Relaxed structures: Fm-3m PbSe(110) on P42/mnm TiO2(110)

3 cells of PbSe(110) on 4 of TiO2(110), with [001] along [001]; the film is strained by −0.5% and −3.8% in the plane and +1.2% along its normal. The learned potential PET-MAD placed the film on the substrate, for up to three pairs of terminations. DFT then relaxed up to 6 Å on each side of the interface, with the rest of the substrate held and the rest of the film rigid, and the same atoms of each slab alone.

The interface (96 O, 33 Pb, 33 Se and 48 Ti atoms), relaxed in r2SCAN+rVV10:
210
Lattice="5.9148 0 0 0 12.9754 0 0 0 56" pbc="T T F"
O 0.01 6.484 6.63
O 2.968 6.484 6.63
O 0.01 12.972 6.63
O 2.968 12.972 6.63
Ti 1.497 0.003 7.692
Ti 4.454 0.003 7.692
Ti 1.497 6.491 7.692
Ti 4.454 6.491 7.692
O 1.484 2.026 7.758
O 4.441 2.026 7.758
O 1.485 4.46 7.764
O 4.442 4.46 7.764
O 1.484 8.514 7.758
O 4.441 8.514 7.758
O 1.485 10.948 7.764
O 4.442 10.948 7.764
Ti 0.004 3.245 8.085
Ti 2.961 3.245 8.085
Ti 0.004 9.732 8.085
Ti 2.961 9.732 8.085
O 0 0.003 9.168
O 2.958 0.003 9.168
O 0 6.491 9.168
O 2.958 6.491 9.168
O 0 3.242 9.883
O 2.957 3.242 9.883
O 0 9.73 9.883
O 2.957 9.73 9.883
Ti 0.012 -0.001 11.02
Ti 2.969 -0.001 11.02
Ti 0.012 6.487 11.02
Ti 2.969 6.487 11.02
O 1.478 1.298 11.13
O 4.436 1.298 11.13
O 1.478 5.187 11.129
O 4.435 5.187 11.129
O 1.478 7.786 11.13
O 4.436 7.786 11.13
O 1.478 11.675 11.129
O 4.435 11.675 11.129
Ti 1.478 3.243 11.241
Ti 4.436 3.243 11.241
Ti 1.478 9.731 11.241
Ti 4.436 9.731 11.241
O 0 3.244 12.417
O 2.957 3.244 12.417
O 0 9.732 12.417
O 2.957 9.732 12.417
O 0 0 13.121
O 2.957 0 13.121
O 0 6.488 13.121
O 2.957 6.488 13.121
Ti 1.479 0 14.391
Ti 4.436 0 14.391
O 1.479 1.974 14.391
O 4.436 1.974 14.391
Ti 0 3.244 14.391
Ti 2.957 3.244 14.391
O 1.479 4.514 14.391
O 4.436 4.514 14.391
Ti 1.479 6.488 14.391
Ti 4.436 6.488 14.391
O 1.479 8.462 14.391
O 4.436 8.462 14.391
Ti 0 9.732 14.391
Ti 2.957 9.732 14.391
O 1.479 11.001 14.391
O 4.436 11.001 14.391
O 0 0 15.661
O 2.957 0 15.661
O 0 6.488 15.661
O 2.957 6.488 15.661
O 0 3.244 16.365
O 2.957 3.244 16.365
O 0 9.732 16.365
O 2.957 9.732 16.365
Ti 0 0 17.635
Ti 2.957 0 17.635
O 1.479 1.27 17.635
O 4.436 1.27 17.635
Ti 1.479 3.244 17.635
Ti 4.436 3.244 17.635
O 1.479 5.218 17.635
O 4.436 5.218 17.635
Ti 0 6.488 17.635
Ti 2.957 6.488 17.635
O 1.479 7.758 17.635
O 4.436 7.758 17.635
Ti 1.479 9.732 17.635
Ti 4.436 9.732 17.635
O 1.479 11.705 17.635
O 4.436 11.705 17.635
O 0 3.244 18.904
O 2.957 3.244 18.904
O 0 9.732 18.904
O 2.957 9.732 18.904
O 0 0 19.608
O 2.957 0 19.608
O 0 6.488 19.608
O 2.957 6.488 19.608
Ti 1.488 0.026 20.812
Ti 4.42 0.025 20.814
Ti 1.479 6.512 20.802
Ti 4.433 6.512 20.802
O 1.481 1.958 20.883
O 4.434 1.959 20.882
Ti 2.953 3.268 20.938
O 1.478 4.543 20.879
O 4.435 4.542 20.878
O 1.478 8.436 20.878
O 4.437 8.437 20.877
Ti 2.954 9.75 20.94
O 1.48 11.02 20.887
O 4.433 11.02 20.886
Ti 5.911 3.264 20.957
Ti 5.912 9.751 20.959
O 5.909 0.002 22.128
O 2.957 0.004 22.193
O 2.959 6.491 22.193
O 5.912 6.489 22.168
O 0.001 3.259 22.837
O 2.958 3.273 22.832
O 0 9.715 22.839
O 2.958 9.699 22.834
Ti 5.909 12.972 23.921
Ti 2.951 6.487 23.998
Ti 5.912 6.484 23.961
Ti 2.94 12.973 24.071
O 1.447 1.228 24.221
O 4.45 1.221 24.248
Ti 4.415 3.223 24.229
Ti 4.413 9.748 24.232
O 1.447 11.741 24.217
O 4.45 11.748 24.245
Ti 1.483 3.23 24.27
O 1.467 5.262 24.307
O 4.438 5.263 24.324
O 1.465 7.708 24.309
O 4.44 7.707 24.327
Ti 1.481 9.741 24.272
O 2.965 3.165 25.323
O 2.963 9.804 25.326
O 5.906 3.209 25.397
O 5.905 9.761 25.401
Se 2.703 12.952 27.158
Pb 5.541 12.939 27.362
Pb 5.619 4.367 27.597
Pb 5.625 8.541 27.574
Se 2.578 4.498 27.831
Se 2.586 8.405 27.814
Se 5.584 2.044 29.364
Pb 2.626 2.086 29.39
Pb 2.628 10.817 29.38
Se 5.586 10.853 29.351
Pb 2.573 6.458 29.844
Se 5.526 6.46 29.879
Pb 5.54 4.297 31.922
Pb 5.539 8.613 31.924
Se 2.582 12.939 31.906
Se 2.586 4.194 31.969
Se 2.585 8.72 31.965
Pb 5.55 12.944 31.978
Pb 2.579 2.129 34.066
Se 5.536 2.129 34.066
Pb 2.579 6.454 34.066
Se 5.536 6.454 34.066
Pb 2.579 10.779 34.066
Se 5.536 10.779 34.066
Se 2.579 4.291 36.265
Pb 5.536 4.291 36.265
Se 2.579 8.616 36.265
Pb 5.536 8.616 36.265
Se 2.579 12.941 36.265
Pb 5.536 12.941 36.265
Pb 2.579 2.129 38.464
Se 5.536 2.129 38.464
Pb 2.579 6.454 38.464
Se 5.536 6.454 38.464
Pb 2.579 10.779 38.464
Se 5.536 10.779 38.464
Se 2.579 4.291 40.662
Pb 5.536 4.291 40.662
Se 2.579 8.616 40.662
Pb 5.536 8.616 40.662
Se 2.579 12.941 40.662
Pb 5.536 12.941 40.662
Pb 2.579 2.129 42.861
Se 5.536 2.129 42.861
Pb 2.579 6.454 42.861
Se 5.536 6.454 42.861
Pb 2.579 10.779 42.861
Se 5.536 10.779 42.861
Se 2.582 4.292 44.964
Pb 5.537 4.294 44.964
Se 2.582 8.617 44.964
Pb 5.537 8.619 44.964
Se 2.582 12.942 44.964
Pb 5.537 12.944 44.964
Pb 2.579 2.131 47.394
Se 5.537 2.132 47.362
Pb 2.579 6.456 47.394
Se 5.537 6.457 47.362
Pb 2.579 10.781 47.394
Se 5.537 10.782 47.362
Pb 5.537 4.298 49.304
Pb 5.537 8.623 49.304
Pb 5.537 12.948 49.304
Se 2.579 4.296 49.35
Se 2.579 8.621 49.35
Se 2.579 12.946 49.35

The strained slab of Fm-3m PbSe(110) alone (33 Pb and 33 Se atoms), relaxed in r2SCAN+rVV10:
66
Lattice="5.9148 0 0 0 12.9754 0 0 0 35.84" pbc="T T F"
Se 2.535 4.277 7.036
Se 2.535 8.602 7.037
Se 2.554 12.927 7.037
Pb 5.512 4.276 7.106
Pb 5.513 8.604 7.107
Pb 5.493 12.927 7.107
Pb 2.545 2.116 9.006
Pb 2.541 6.44 9.005
Pb 2.544 10.764 9.006
Se 5.502 2.114 9.053
Se 5.496 6.439 9.051
Se 5.501 10.765 9.053
Se 2.54 4.278 11.403
Pb 5.497 4.278 11.435
Se 2.539 8.602 11.403
Pb 5.496 8.603 11.434
Se 2.539 12.928 11.402
Pb 5.502 12.928 11.435
Pb 2.541 2.115 13.522
Se 5.499 2.115 13.522
Pb 2.541 6.44 13.522
Se 5.499 6.44 13.522
Pb 2.541 10.765 13.522
Se 5.499 10.765 13.522
Se 2.541 4.278 15.721
Pb 5.499 4.278 15.721
Se 2.541 8.603 15.721
Pb 5.499 8.603 15.721
Se 2.541 12.928 15.721
Pb 5.499 12.928 15.721
Pb 2.541 2.115 17.919
Se 5.499 2.115 17.919
Pb 2.541 6.44 17.919
Se 5.499 6.44 17.919
Pb 2.541 10.765 17.919
Se 5.499 10.765 17.919
Se 2.541 4.278 20.118
Pb 5.499 4.278 20.118
Se 2.541 8.603 20.118
Pb 5.499 8.603 20.118
Se 2.541 12.928 20.118
Pb 5.499 12.928 20.118
Pb 2.541 2.115 22.317
Se 5.499 2.115 22.317
Pb 2.541 6.44 22.317
Se 5.499 6.44 22.317
Pb 2.541 10.765 22.317
Se 5.499 10.765 22.317
Se 2.544 4.279 24.419
Pb 5.499 4.281 24.419
Se 2.544 8.604 24.419
Pb 5.499 8.606 24.419
Se 2.544 12.929 24.419
Pb 5.499 12.931 24.419
Pb 2.542 2.118 26.85
Se 5.499 2.119 26.817
Pb 2.542 6.443 26.85
Se 5.499 6.444 26.817
Pb 2.542 10.768 26.85
Se 5.499 10.769 26.817
Se 2.542 4.282 28.806
Pb 5.499 4.284 28.759
Se 2.542 8.607 28.806
Pb 5.499 8.61 28.759
Se 2.542 12.932 28.806
Pb 5.499 12.935 28.759
